Relaxed crystal structures

NaMnCl3 (Pnma), relaxed in r2SCAN+U:
{"group": "Pnma", "cell": {"a": 6.985, "b": 9.644, "c": 6.564}, "sites": [["Na", "4c", 0.0859, 0.25, 0.9687], ["Mn", "4b", 0, 0, 0.5], ["Cl", "4c", 0.4595, 0.25, 0.1282], ["Cl", "8d", 0.3088, 0.0641, 0.6854]]}

Na2MnCl5 (C2/m), relaxed in r2SCAN+U:
{"group": "I2/m", "cell": {"a": 9.689, "b": 5.467, "c": 7.845, "beta": 85.47}, "sites": [["Mn", "2a", 0, 0, 0], ["Cl", "2b", 0, 0.5, 0], ["Cl", "4i", 0.236, 0, 0.9218], ["Cl", "4i", 0.0443, 0, 0.2825], ["Na", "4i", 0.2807, 0.5, 0.9484]]}

MnCl (P63/mmc), relaxed in r2SCAN+U:
{"group": "P6_3/mmc", "cell": {"a": 3.613, "c": 17.778}, "sites": [["Mn", "4f", "1/3", "2/3", 0.1739], ["Cl", "4f", "1/3", "2/3", 0.5931]]}
